Relaxed point defects in Ga3SSe2 (Cmcm)

Each is one defect in a periodic cell, named by the atoms that it adds and removes. Nearby atoms may have rearranged, and its site needn't be the most stable one. Unless it was free, the lattice is the bulk crystal's, which may come from another functional.

One interstitial S atom (Ga36S13Se24, charge +1, atomic moments summing to 0.6 μB), relaxed in r2SCAN+rVV10:
73
Lattice="-11.0824 0 0 -5.5412 -9.6 0 0 0 15.9782" pbc="T T T"
S -11.144 -8.752 1.13
Se -12.923 -5.158 1.431
Se -14.867 -8.524 1.547
Se -9.259 -5.178 1.501
Se -3.691 -2.119 1.642
Se -7.436 -8.485 1.722
S -5.541 -5.299 1.678
S -11.083 -2.06 1.686
Se -7.375 -2.137 1.653
Ga -9.56 -7.461 2.128
Ga -12.776 -7.458 2.24
Ga -9.275 -1.062 2.75
Ga -5.536 -0.917 2.738
Ga -5.53 -7.328 2.787
Ga -7.33 -4.305 2.794
Ga -3.719 -4.302 2.751
Ga -11.11 -4.148 2.77
Ga -1.798 -1.101 2.807
S -11.046 -7.19 3.999
Ga -5.461 -7.329 5.201
Ga -7.306 -4.301 5.233
Ga -3.694 -4.313 5.192
Ga -11.014 -4.152 5.223
Ga -9.205 -1.087 5.166
Ga -1.728 -1.082 5.228
Ga -5.464 -0.921 5.236
Ga -9.301 -7.45 5.715
Ga -12.512 -7.467 5.915
Se -14.648 -8.489 6.282
S -5.49 -5.3 6.308
S -10.995 -2.059 6.297
Se -7.318 -2.11 6.323
Se -3.629 -2.149 6.345
Se -7.225 -8.527 6.417
Se -12.869 -5.178 6.511
Se -9.198 -5.161 6.546
S -10.895 -8.771 6.851
Se -12.962 -7.474 9.629
Se -9.258 -7.463 9.637
Se -7.407 -4.276 9.607
Se -3.729 -4.276 9.598
Se -9.265 -1.075 9.587
Se -1.884 -1.074 9.595
S -5.575 -7.476 9.69
S -11.118 -4.267 9.708
S -5.579 -1.094 9.727
Ga -11.109 -8.611 10.771
Ga -14.872 -8.525 10.764
Ga -7.362 -8.523 10.769
Ga -5.568 -5.403 10.768
Ga -12.922 -5.301 10.769
Ga -9.311 -5.291 10.773
Ga -11.115 -2.184 10.764
Ga -7.39 -2.124 10.773
Ga -3.769 -2.124 10.771
Ga -11.116 -8.612 13.196
Ga -14.877 -8.526 13.199
Ga -7.367 -8.524 13.202
Ga -5.58 -5.401 13.198
Ga -12.924 -5.298 13.195
Ga -9.313 -5.293 13.199
Ga -11.122 -2.184 13.202
Ga -7.391 -2.126 13.196
Ga -3.769 -2.123 13.198
S -5.58 -1.095 14.241
Se -12.971 -7.47 14.328
Se -9.267 -7.468 14.338
S -5.58 -7.475 14.274
S -11.119 -4.266 14.259
Se -7.416 -4.275 14.37
Se -3.738 -4.28 14.362
Se -9.27 -1.081 14.374
Se -1.886 -1.072 14.379

One interstitial S atom (Ga36S13Se24, charge -1, atomic moments summing to 0.6 μB), loosely relaxed in r2SCAN+rVV10:
73
Lattice="-11.0824 0 0 -5.5412 -9.6 0 0 0 15.9782" pbc="T T T"
S -10.778 -2.305 1.316
Se -3.793 -2.177 1.357
Se -7.333 -8.457 1.454
Se -9.122 -5.389 1.626
Se -14.724 -8.575 1.671
Se -12.851 -5.304 1.707
Se -7.299 -2.147 1.685
S -11.014 -8.528 1.776
S -5.443 -5.361 1.778
Ga -1.65 -1.214 1.942
Ga -12.834 -7.497 2.82
Ga -9.18 -7.543 2.84
Ga -5.505 -7.462 2.798
Ga -7.263 -4.324 2.818
Ga -10.937 -4.17 2.812
Ga -3.666 -4.189 2.795
Ga -9.285 -1.187 2.804
Ga -5.418 -1.015 2.826
S -1.273 -1.718 4.044
Ga -12.872 -7.463 5.233
Ga -5.543 -7.448 5.237
Ga -3.689 -4.16 5.24
Ga -2.721 -0.572 5.187
Ga -9.216 -7.474 5.288
Ga -7.303 -4.298 5.255
Ga -10.962 -4.063 5.29
Ga -9.401 -1.211 5.275
Ga -5.521 -1.001 5.272
S -5.467 -5.344 6.247
Se -14.753 -8.561 6.333
S -11.08 -8.492 6.302
Se -12.875 -5.272 6.315
Se -9.173 -5.341 6.426
Se -7.373 -2.115 6.351
Se -7.327 -8.429 6.59
S -10.811 -2.278 6.664
Se -3.844 -2.167 6.653
Se -12.928 -7.481 9.573
Se -9.247 -7.489 9.61
Se -7.387 -4.281 9.58
Se -3.697 -4.297 9.609
Se -9.23 -1.076 9.597
Se -1.851 -1.087 9.599
S -5.542 -7.488 9.705
S -11.086 -4.299 9.696
S -5.55 -1.079 9.712
Ga -11.078 -2.212 10.74
Ga -11.1 -8.6 10.766
Ga -14.811 -8.52 10.76
Ga -7.348 -8.531 10.76
Ga -5.556 -5.407 10.763
Ga -12.883 -5.339 10.762
Ga -9.278 -5.32 10.758
Ga -7.351 -2.131 10.761
Ga -3.746 -2.127 10.76
Ga -11.097 -8.597 13.196
Ga -14.816 -8.512 13.192
Ga -7.343 -8.517 13.191
Ga -5.549 -5.406 13.196
Ga -12.885 -5.345 13.192
Ga -9.278 -5.322 13.194
Ga -11.062 -2.213 13.177
Ga -7.347 -2.143 13.193
Ga -3.761 -2.14 13.192
S -11.088 -4.29 14.246
S -5.553 -1.08 14.248
S -5.541 -7.484 14.259
Se -9.224 -1.076 14.346
Se -1.845 -1.096 14.325
Se -12.931 -7.487 14.389
Se -9.239 -7.487 14.354
Se -7.387 -4.291 14.381
Se -3.69 -4.302 14.355

Ga in place of one Se atom (Ga37S12Se23, charge +1), relaxed in r2SCAN+rVV10:
72
Lattice="-11.0824 0 0 -5.5412 -9.6 0 0 0 15.9782" pbc="T T T"
Ga -13.24 -5.613 1.358
Se -9.314 -5.366 1.548
Se -3.737 -2.047 1.517
S -10.955 -8.668 1.616
Se -14.739 -8.477 1.587
Se -7.335 -8.537 1.561
S -5.665 -5.314 1.638
Se -7.418 -2.124 1.559
S -11.117 -2.18 1.656
Ga -3.79 -4.215 2.527
Ga -12.625 -7.557 2.677
Ga -9.238 -7.55 2.738
Ga -5.535 -7.378 2.736
Ga -7.403 -4.267 2.744
Ga -9.271 -1.067 2.737
Ga -1.828 -1.093 2.737
Ga -5.559 -1.054 2.774
Ga -10.817 -4.089 2.906
Ga -3.732 -4.282 5.019
Ga -12.82 -7.52 5.133
Ga -9.265 -7.517 5.182
Ga -5.539 -7.398 5.155
Ga -7.378 -4.276 5.184
Ga -9.286 -1.089 5.182
Ga -1.817 -1.086 5.176
Ga -5.56 -1.026 5.197
Ga -11.104 -4.225 5.327
S -5.526 -5.295 6.156
S -11.055 -8.554 6.261
Se -14.752 -8.514 6.29
Se -12.987 -5.352 6.298
Se -3.698 -2.171 6.3
S -11.096 -2.111 6.262
Se -7.366 -8.529 6.351
Se -9.234 -5.365 6.378
Se -7.411 -2.129 6.367
Se -12.941 -7.48 9.628
Se -7.4 -4.275 9.641
Se -3.718 -4.272 9.63
Se -1.863 -1.078 9.646
Se -9.254 -7.482 9.663
S -11.094 -4.273 9.717
Se -9.247 -1.067 9.657
S -5.554 -7.476 9.754
S -5.561 -1.071 9.754
Ga -11.111 -8.594 10.823
Ga -14.829 -8.501 10.819
Ga -7.355 -8.522 10.814
Ga -5.555 -5.395 10.81
Ga -12.899 -5.314 10.765
Ga -9.301 -5.309 10.801
Ga -11.096 -2.202 10.801
Ga -7.359 -2.12 10.814
Ga -3.76 -2.118 10.81
Ga -7.356 -8.518 13.245
Ga -5.563 -5.401 13.249
Ga -12.893 -5.299 13.194
Ga -9.3 -5.313 13.239
Ga -11.099 -2.195 13.238
Ga -7.365 -2.113 13.243
Ga -11.093 -8.593 13.268
Ga -14.85 -8.497 13.264
Ga -3.76 -2.094 13.252
S -5.567 -7.47 14.324
S -11.113 -4.279 14.31
S -5.568 -1.072 14.322
Se -9.246 -7.472 14.408
Se -12.946 -7.415 14.443
Se -7.407 -4.273 14.404
Se -3.688 -4.282 14.407
Se -9.256 -1.068 14.406
Se -1.855 -1.074 14.41

Ga in place of one Se atom (Ga37S12Se23, charge +3), loosely relaxed in r2SCAN+rVV10:
72
Lattice="-11.0824 0 0 -5.5412 -9.6 0 0 0 15.9782" pbc="T T T"
Ga -13.548 -5.687 0.424
Se -14.78 -8.491 1.55
Se -9.295 -5.329 1.538
Se -3.663 -2.17 1.539
Se -7.381 -2.124 1.515
Se -7.392 -8.524 1.555
S -11.084 -2.147 1.642
S -11.102 -8.507 1.658
S -5.532 -5.338 1.651
Ga -9.274 -7.49 2.744
Ga -7.363 -4.256 2.717
Ga -9.245 -1.107 2.724
Ga -1.796 -1.077 2.739
Ga -5.548 -1.035 2.715
Ga -12.889 -7.676 2.846
Ga -5.574 -7.416 2.762
Ga -3.854 -4.228 2.802
Ga -10.82 -4.05 2.891
Ga -9.251 -7.481 5.176
Ga -5.549 -7.407 5.189
Ga -7.333 -4.276 5.166
Ga -9.254 -1.074 5.173
Ga -1.786 -1.062 5.176
Ga -5.533 -1.009 5.154
Ga -12.857 -7.435 5.293
Ga -3.675 -4.303 5.26
Ga -11.062 -4.191 5.327
S -11.056 -8.533 6.223
S -5.521 -5.313 6.212
Se -14.766 -8.514 6.331
S -11.064 -2.082 6.256
Se -7.37 -2.119 6.325
Se -3.685 -2.119 6.319
Se -7.381 -8.519 6.366
Se -12.899 -5.307 6.444
Se -9.196 -5.336 6.366
Se -12.937 -7.507 9.629
Se -3.73 -4.267 9.632
Se -9.252 -7.485 9.675
S -11.062 -4.262 9.69
Se -7.4 -4.274 9.661
Se -9.241 -1.082 9.667
Se -1.863 -1.083 9.67
S -5.564 -7.486 9.751
S -5.548 -1.075 9.781
Ga -12.876 -5.309 10.673
Ga -11.102 -8.595 10.824
Ga -14.842 -8.514 10.797
Ga -7.358 -8.526 10.829
Ga -5.557 -5.409 10.799
Ga -9.3 -5.311 10.811
Ga -11.091 -2.211 10.811
Ga -7.351 -2.122 10.83
Ga -3.751 -2.128 10.823
Ga -12.835 -5.282 13.084
Ga -14.901 -8.537 13.244
Ga -5.606 -5.45 13.242
Ga -11.033 -8.63 13.281
Ga -7.363 -8.529 13.264
Ga -9.292 -5.321 13.254
Ga -11.093 -2.202 13.251
Ga -7.354 -2.121 13.261
Ga -3.747 -2.046 13.28
S -11.125 -4.298 14.319
Se -9.244 -7.477 14.442
S -5.57 -7.489 14.35
Se -12.967 -7.392 14.373
Se -7.395 -4.282 14.429
Se -3.652 -4.345 14.367
Se -9.249 -1.077 14.425
S -5.559 -1.08 14.376
Se -1.846 -1.082 14.445

Ga in place of one Se atom (Ga37S12Se23, charge -1), relaxed in r2SCAN+rVV10:
72
Lattice="-11.0824 0 0 -5.5412 -9.6 0 0 0 15.9782" pbc="T T T"
Se -14.788 -8.555 1.541
Se -9.187 -5.333 1.552
S -5.622 -5.321 1.636
Se -3.717 -2.083 1.568
S -11.043 -2.031 1.64
S -11.029 -8.596 1.664
Se -7.388 -8.52 1.68
Se -7.385 -2.122 1.682
Ga -12.911 -5.311 2.147
Ga -12.845 -7.583 2.674
Ga -5.491 -7.374 2.74
Ga -3.839 -4.255 2.659
Ga -10.984 -4.107 2.683
Ga -9.321 -7.456 2.763
Ga -7.353 -4.322 2.786
Ga -1.795 -1.134 2.758
Ga -9.294 -1.037 2.785
Ga -5.501 -1 2.794
Ga -12.864 -7.592 5.121
Ga -3.812 -4.225 5.106
Ga -10.96 -4.132 5.129
Ga -9.307 -7.459 5.202
Ga -5.499 -7.377 5.188
Ga -7.329 -4.318 5.225
Ga -1.775 -1.121 5.201
Ga -9.295 -1.046 5.225
Ga -5.504 -0.985 5.224
Se -12.91 -5.317 6.153
S -11.058 -8.525 6.318
Se -7.379 -8.519 6.299
S -5.526 -5.328 6.305
S -11.065 -2.098 6.326
Se -7.38 -2.12 6.345
Se -14.777 -8.503 6.413
Se -9.219 -5.334 6.418
Se -3.674 -2.116 6.397
Se -12.933 -7.477 9.604
Se -9.246 -7.481 9.612
Se -7.39 -4.277 9.613
Se -3.704 -4.28 9.602
Se -9.245 -1.076 9.614
Se -1.851 -1.077 9.613
S -5.554 -7.481 9.716
S -11.091 -4.283 9.707
S -5.552 -1.08 9.712
Ga -11.094 -8.601 10.776
Ga -14.829 -8.513 10.777
Ga -7.357 -8.52 10.778
Ga -5.545 -5.401 10.778
Ga -12.895 -5.32 10.767
Ga -9.289 -5.317 10.774
Ga -11.089 -2.206 10.775
Ga -7.355 -2.119 10.774
Ga -3.75 -2.121 10.775
Ga -11.093 -8.599 13.213
Ga -14.83 -8.514 13.217
Ga -7.355 -8.522 13.209
Ga -5.545 -5.398 13.215
Ga -12.891 -5.321 13.199
Ga -9.294 -5.316 13.211
Ga -11.09 -2.202 13.209
Ga -7.352 -2.121 13.203
Ga -3.749 -2.122 13.215
S -5.554 -7.479 14.274
S -11.099 -4.281 14.281
S -5.553 -1.08 14.271
Se -12.934 -7.467 14.389
Se -9.244 -7.479 14.373
Se -7.395 -4.275 14.371
Se -3.689 -4.287 14.389
Se -9.241 -1.083 14.369
Se -1.852 -1.08 14.375

Ga in place of one Se atom (Ga37S12Se23, charge -3), loosely relaxed in r2SCAN+rVV10:
72
Lattice="-11.0824 0 0 -5.5412 -9.6 0 0 0 15.9782" pbc="T T T"
Ga -12.864 -5.286 0.973
S -11.066 -8.559 1.743
Se -14.79 -8.543 1.656
Se -7.406 -8.533 1.662
Se -9.206 -5.315 1.671
S -5.59 -5.347 1.724
Se -3.695 -2.151 1.676
S -11.037 -2.053 1.734
Se -7.373 -2.125 1.712
Ga -12.862 -7.141 2.585
Ga -3.457 -4.525 2.592
Ga -11.339 -4.287 2.609
Ga -9.316 -7.475 2.775
Ga -5.541 -7.399 2.769
Ga -7.32 -4.324 2.823
Ga -9.283 -1.052 2.831
Ga -1.791 -1.122 2.774
Ga -5.483 -0.987 2.809
Ga -12.868 -7.473 5.067
Ga -3.727 -4.305 5.068
Ga -11.074 -4.179 5.086
Ga -9.302 -7.471 5.212
Ga -5.538 -7.396 5.211
Ga -1.784 -1.111 5.215
Ga -5.515 -0.983 5.236
Ga -7.318 -4.311 5.251
Ga -9.285 -1.07 5.258
S -11.081 -8.508 6.306
Se -12.909 -5.316 6.337
S -5.519 -5.342 6.312
S -11.075 -2.117 6.324
Se -14.772 -8.501 6.389
Se -7.4 -8.529 6.36
Se -9.239 -5.321 6.395
Se -7.37 -2.125 6.401
Se -3.679 -2.146 6.382
Se -12.954 -7.473 9.619
Se -9.271 -7.482 9.585
Se -7.416 -4.276 9.598
Se -3.711 -4.296 9.616
Se -9.25 -1.097 9.597
Se -1.872 -1.094 9.589
S -5.569 -7.488 9.681
S -11.123 -4.295 9.733
S -5.575 -1.088 9.72
Ga -7.375 -8.527 10.748
Ga -11.109 -8.604 10.786
Ga -14.857 -8.531 10.765
Ga -5.575 -5.415 10.767
Ga -12.919 -5.329 10.826
Ga -9.3 -5.33 10.774
Ga -11.106 -2.199 10.772
Ga -7.371 -2.131 10.783
Ga -3.767 -2.13 10.781
Ga -11.129 -8.604 13.226
Ga -14.828 -8.531 13.202
Ga -7.379 -8.533 13.186
Ga -5.559 -5.394 13.2
Ga -9.305 -5.315 13.209
Ga -11.09 -2.214 13.204
Ga -7.367 -2.132 13.219
Ga -3.771 -2.149 13.223
Ga -12.912 -5.329 13.277
S -5.574 -7.494 14.238
S -11.097 -4.28 14.307
S -5.568 -1.09 14.284
Se -12.958 -7.485 14.441
Se -9.255 -7.488 14.369
Se -7.408 -4.291 14.378
Se -3.722 -4.296 14.439
Se -9.257 -1.087 14.377
Se -1.865 -1.086 14.362

Ga in place of one Se atom (Ga37S12Se23, charge +2, atomic moments summing to 0.5 μB), relaxed in r2SCAN+rVV10:
72
Lattice="-11.0824 0 0 -5.5412 -9.6 0 0 0 15.9782" pbc="T T T"
Ga -13.474 -5.591 0.391
Se -7.352 -2.115 1.544
Se -7.331 -8.513 1.573
Se -14.691 -8.448 1.632
Se -9.267 -5.33 1.601
Se -3.636 -2.162 1.603
S -11.062 -8.488 1.726
S -5.442 -5.309 1.722
S -11.079 -2.18 1.707
Ga -7.329 -4.248 2.748
Ga -9.216 -7.493 2.774
Ga -5.512 -7.398 2.79
Ga -9.231 -1.117 2.751
Ga -1.763 -1.062 2.77
Ga -5.53 -1.012 2.76
Ga -12.806 -7.503 2.911
Ga -11.033 -4.209 2.879
Ga -3.748 -4.219 2.905
Ga -9.221 -7.491 5.207
Ga -5.519 -7.405 5.218
Ga -7.303 -4.279 5.194
Ga -9.242 -1.078 5.194
Ga -1.761 -1.056 5.207
Ga -5.514 -1.001 5.199
Ga -11.061 -4.208 5.33
Ga -12.826 -7.449 5.359
Ga -3.656 -4.297 5.352
S -11.013 -8.538 6.293
S -5.51 -5.322 6.275
S -11.045 -2.097 6.275
Se -14.752 -8.527 6.377
Se -7.348 -8.516 6.4
Se -9.176 -5.335 6.378
Se -7.357 -2.121 6.354
Se -3.661 -2.094 6.376
Se -12.877 -5.316 6.525
Se -12.963 -7.515 9.596
Se -9.271 -7.483 9.629
Se -7.432 -4.281 9.623
Se -3.759 -4.272 9.601
Se -9.271 -1.093 9.631
Se -1.877 -1.083 9.623
S -5.581 -7.491 9.703
S -11.095 -4.271 9.666
S -5.582 -1.083 9.717
Ga -12.91 -5.321 10.65
Ga -11.116 -8.608 10.774
Ga -14.869 -8.526 10.766
Ga -7.376 -8.525 10.785
Ga -5.591 -5.418 10.761
Ga -9.33 -5.318 10.784
Ga -11.12 -2.218 10.783
Ga -7.376 -2.128 10.791
Ga -3.778 -2.116 10.768
Ga -12.886 -5.309 13.057
Ga -11.059 -8.631 13.216
Ga -14.922 -8.547 13.203
Ga -7.381 -8.527 13.224
Ga -5.644 -5.45 13.191
Ga -9.328 -5.331 13.23
Ga -11.134 -2.203 13.227
Ga -7.378 -2.128 13.225
Ga -3.777 -2.046 13.207
S -5.589 -7.488 14.311
Se -12.975 -7.446 14.297
S -11.167 -4.306 14.286
Se -3.717 -4.306 14.264
S -5.582 -1.08 14.319
Se -9.267 -7.488 14.407
Se -7.431 -4.288 14.398
Se -9.276 -1.089 14.393
Se -1.887 -1.077 14.407

Ga in place of one Se atom (Ga37S12Se23, charge -2, atomic moments summing to 0.5 μB), relaxed in r2SCAN+rVV10:
72
Lattice="-11.0824 0 0 -5.5412 -9.6 0 0 0 15.9782" pbc="T T T"
Ga -12.897 -5.305 1.439
Se -14.78 -8.554 1.585
Se -7.386 -8.53 1.65
Se -9.166 -5.334 1.589
Se -3.703 -2.104 1.609
S -11.019 -8.603 1.677
S -5.615 -5.338 1.665
Se -7.372 -2.127 1.676
S -11.017 -2.018 1.66
Ga -12.822 -7.379 2.583
Ga -3.664 -4.385 2.586
Ga -11.146 -4.189 2.568
Ga -9.305 -7.472 2.748
Ga -5.507 -7.392 2.736
Ga -1.779 -1.128 2.743
Ga -7.331 -4.318 2.793
Ga -9.269 -1.04 2.793
Ga -5.492 -1.002 2.792
Ga -12.858 -7.528 5.05
Ga -3.75 -4.278 5.049
Ga -11.021 -4.168 5.039
Ga -9.292 -7.471 5.188
Ga -5.505 -7.392 5.183
Ga -7.317 -4.31 5.223
Ga -9.278 -1.068 5.222
Ga -1.771 -1.117 5.187
Ga -5.506 -0.993 5.217
Se -12.896 -5.32 6.21
S -11.067 -8.517 6.28
Se -7.375 -8.525 6.316
S -5.511 -5.335 6.28
S -11.063 -2.126 6.285
Se -14.758 -8.511 6.374
Se -9.231 -5.325 6.371
Se -7.369 -2.125 6.37
Se -3.666 -2.146 6.36
Se -12.959 -7.479 9.63
Se -9.281 -7.483 9.62
Se -7.423 -4.288 9.63
Se -3.721 -4.289 9.629
Se -9.27 -1.087 9.63
Se -1.882 -1.091 9.625
S -5.578 -7.486 9.724
S -11.134 -4.292 9.745
S -5.578 -1.085 9.736
Ga -11.12 -8.606 10.808
Ga -14.857 -8.522 10.796
Ga -7.386 -8.525 10.782
Ga -5.573 -5.408 10.798
Ga -12.93 -5.332 10.826
Ga -9.322 -5.326 10.801
Ga -11.119 -2.207 10.803
Ga -7.379 -2.129 10.794
Ga -3.778 -2.131 10.805
Ga -11.119 -8.608 13.247
Ga -14.857 -8.529 13.238
Ga -7.382 -8.531 13.218
Ga -5.577 -5.403 13.236
Ga -9.314 -5.326 13.241
Ga -11.112 -2.206 13.24
Ga -7.378 -2.131 13.229
Ga -3.776 -2.131 13.248
Ga -12.924 -5.323 13.269
S -5.586 -7.49 14.286
S -11.111 -4.283 14.316
S -5.583 -1.092 14.303
Se -12.964 -7.487 14.425
Se -9.261 -7.492 14.401
Se -7.421 -4.281 14.402
Se -3.736 -4.289 14.434
Se -9.262 -1.092 14.399
Se -1.877 -1.079 14.399

Ga in place of one S atom (Ga37S11Se24, charge +1), loosely relaxed in r2SCAN+rVV10:
72
Lattice="-11.0824 0 0 -5.5412 -9.6 0 0 0 15.9782" pbc="T T T"
Ga -5.758 -5.328 1.2
Se -14.646 -8.609 1.511
Se -12.912 -5.342 1.546
Se -7.452 -1.94 1.524
S -10.995 -8.511 1.646
Se -7.343 -8.511 1.561
Se -9.276 -5.283 1.559
Se -3.728 -2.185 1.573
S -11.086 -2.113 1.639
Ga -5.312 -7.372 2.56
Ga -7.351 -4.082 2.57
Ga -12.812 -7.523 2.723
Ga -9.224 -7.448 2.725
Ga -1.767 -1.075 2.731
Ga -5.555 -0.971 2.731
Ga -11.075 -4.156 2.751
Ga -9.324 -1.058 2.775
Ga -3.449 -4.202 2.897
Ga -5.479 -7.387 5.04
Ga -9.245 -7.464 5.143
Ga -7.306 -4.236 5.052
Ga -12.837 -7.5 5.165
Ga -11.075 -4.179 5.187
Ga -9.294 -1.072 5.194
Ga -1.781 -1.081 5.17
Ga -5.533 -0.982 5.164
Ga -3.721 -4.294 5.319
S -11.029 -8.512 6.238
S -5.567 -5.33 6.179
Se -14.761 -8.498 6.31
Se -7.324 -8.489 6.258
Se -9.18 -5.287 6.266
S -11.086 -2.116 6.267
Se -7.378 -2.115 6.305
Se -12.886 -5.349 6.37
Se -3.687 -2.096 6.352
Se -7.437 -4.296 9.638
Se -3.732 -4.299 9.636
Se -12.961 -7.498 9.676
Se -9.269 -7.501 9.658
S -5.581 -7.52 9.733
Se -9.275 -1.109 9.661
Se -1.888 -1.106 9.667
S -11.125 -4.309 9.768
S -5.581 -1.105 9.768
Ga -11.112 -8.625 10.827
Ga -14.866 -8.543 10.819
Ga -7.379 -8.543 10.821
Ga -5.585 -5.433 10.764
Ga -12.939 -5.332 10.828
Ga -9.316 -5.34 10.824
Ga -11.122 -2.229 10.826
Ga -3.784 -2.152 10.828
Ga -7.383 -2.15 10.824
Ga -5.584 -5.445 13.191
Ga -14.861 -8.551 13.258
Ga -11.115 -8.628 13.256
Ga -7.392 -8.551 13.259
Ga -12.931 -5.358 13.27
Ga -9.338 -5.358 13.265
Ga -11.127 -2.234 13.252
Ga -7.38 -2.137 13.264
Ga -3.8 -2.141 13.272
S -5.586 -7.488 14.325
S -11.134 -4.308 14.329
S -5.589 -1.098 14.34
Se -12.965 -7.513 14.42
Se -9.276 -7.511 14.429
Se -7.398 -4.334 14.42
Se -3.782 -4.335 14.441
Se -9.282 -1.115 14.416
Se -1.891 -1.115 14.419

Ga in place of one S atom (Ga37S11Se24, charge +3), relaxed in r2SCAN+rVV10:
72
Lattice="-11.0824 0 0 -5.5412 -9.6 0 0 0 15.9782" pbc="T T T"
Ga -5.575 -5.5 0.249
Se -14.749 -8.514 1.55
Se -7.358 -8.513 1.543
Se -12.915 -5.326 1.548
Se -3.684 -2.145 1.549
S -11.045 -8.527 1.645
Se -9.192 -5.329 1.552
S -11.051 -2.125 1.616
Se -7.339 -2.144 1.551
Ga -12.833 -7.495 2.737
Ga -9.263 -7.493 2.741
Ga -11.053 -4.167 2.729
Ga -9.269 -1.104 2.719
Ga -1.741 -1.107 2.727
Ga -5.512 -0.986 2.743
Ga -5.512 -7.599 2.824
Ga -7.49 -4.185 2.842
Ga -3.494 -4.164 2.86
Ga -12.826 -7.489 5.171
Ga -9.256 -7.486 5.169
Ga -11.047 -4.188 5.17
Ga -9.255 -1.09 5.157
Ga -1.754 -1.085 5.17
Ga -5.507 -0.982 5.175
Ga -5.491 -7.378 5.279
Ga -7.273 -4.29 5.293
Ga -3.696 -4.287 5.304
S -11.044 -2.12 6.232
Se -14.722 -8.539 6.33
S -11.04 -8.52 6.254
Se -7.357 -8.519 6.325
Se -9.207 -5.325 6.326
S -5.489 -5.322 6.319
Se -7.359 -2.101 6.335
Se -3.659 -2.098 6.343
Se -12.864 -5.335 6.353
Se -7.479 -4.258 9.612
Se -3.708 -4.266 9.607
Se -12.977 -7.487 9.68
Se -9.28 -7.485 9.675
S -5.585 -7.523 9.705
Se -9.285 -1.087 9.679
Se -1.903 -1.078 9.697
S -11.137 -4.289 9.778
S -5.597 -1.083 9.767
Ga -5.593 -5.406 10.626
Ga -11.126 -8.61 10.832
Ga -14.88 -8.52 10.823
Ga -7.382 -8.509 10.824
Ga -12.944 -5.323 10.82
Ga -9.331 -5.321 10.822
Ga -11.133 -2.21 10.834
Ga -7.39 -2.129 10.823
Ga -3.806 -2.133 10.819
Ga -5.58 -5.388 13.03
Ga -11.124 -8.619 13.266
Ga -14.838 -8.539 13.275
Ga -7.436 -8.523 13.271
Ga -12.896 -5.368 13.263
Ga -9.374 -5.363 13.268
Ga -11.138 -2.217 13.261
Ga -7.385 -2.067 13.271
Ga -3.82 -2.068 13.265
S -5.593 -7.381 14.308
Se -12.965 -7.498 14.446
S -11.138 -4.289 14.356
Se -7.37 -4.326 14.369
Se -3.797 -4.324 14.376
S -5.598 -1.075 14.379
Se -1.898 -1.083 14.431
Se -9.297 -7.493 14.457
Se -9.297 -1.092 14.452

Ga in place of one S atom (Ga37S11Se24, charge -1), loosely relaxed in r2SCAN+rVV10:
72
Lattice="-11.0824 0 0 -5.5412 -9.6 0 0 0 15.9782" pbc="T T T"
Ga -5.7 -5.481 0.769
Se -14.652 -8.609 1.648
Se -7.383 -1.995 1.636
S -10.957 -8.462 1.714
Se -7.238 -8.436 1.718
Se -13.017 -5.3 1.71
Se -9.11 -5.248 1.707
Se -3.713 -2.227 1.703
S -11.061 -2.119 1.722
Ga -6.96 -4.158 2.712
Ga -12.795 -7.49 2.776
Ga -9.168 -7.418 2.806
Ga -5.199 -7.167 2.76
Ga -11.081 -4.196 2.786
Ga -9.266 -1.098 2.846
Ga -1.781 -1.098 2.787
Ga -5.497 -0.942 2.771
Ga -4.159 -4.554 2.904
Ga -12.834 -7.499 5.219
Ga -9.242 -7.462 5.229
Ga -5.478 -7.379 5.208
Ga -7.282 -4.258 5.174
Ga -11.074 -4.195 5.218
Ga -1.779 -1.087 5.221
Ga -5.524 -0.965 5.213
Ga -3.781 -4.313 5.296
Ga -9.265 -1.09 5.267
S -11.031 -8.504 6.316
S -11.075 -2.129 6.321
Se -14.72 -8.529 6.416
Se -7.348 -8.522 6.371
Se -12.907 -5.334 6.393
Se -9.21 -5.292 6.367
S -5.568 -5.344 6.404
Se -7.349 -2.093 6.409
Se -3.688 -2.106 6.389
Se -12.964 -7.488 9.587
Se -9.284 -7.497 9.566
Se -7.444 -4.286 9.579
Se -3.739 -4.293 9.585
Se -9.292 -1.101 9.582
Se -1.893 -1.108 9.589
S -5.587 -7.506 9.684
S -11.146 -4.29 9.69
S -5.58 -1.09 9.681
Ga -14.859 -8.538 10.741
Ga -7.4 -8.544 10.736
Ga -5.595 -5.418 10.719
Ga -9.341 -5.338 10.735
Ga -7.388 -2.125 10.737
Ga -11.12 -8.615 10.754
Ga -12.939 -5.335 10.763
Ga -11.131 -2.217 10.765
Ga -3.79 -2.136 10.759
Ga -5.606 -5.426 13.146
Ga -14.855 -8.552 13.173
Ga -11.117 -8.612 13.191
Ga -7.416 -8.559 13.169
Ga -12.936 -5.341 13.198
Ga -9.358 -5.341 13.169
Ga -11.14 -2.22 13.199
Ga -7.399 -2.111 13.167
Ga -3.793 -2.128 13.198
S -5.597 -7.518 14.199
S -11.14 -4.3 14.264
Se -7.456 -4.284 14.302
S -5.596 -1.091 14.254
Se -12.971 -7.5 14.356
Se -9.276 -7.49 14.362
Se -3.772 -4.309 14.354
Se -9.289 -1.101 14.359
Se -1.9 -1.098 14.373
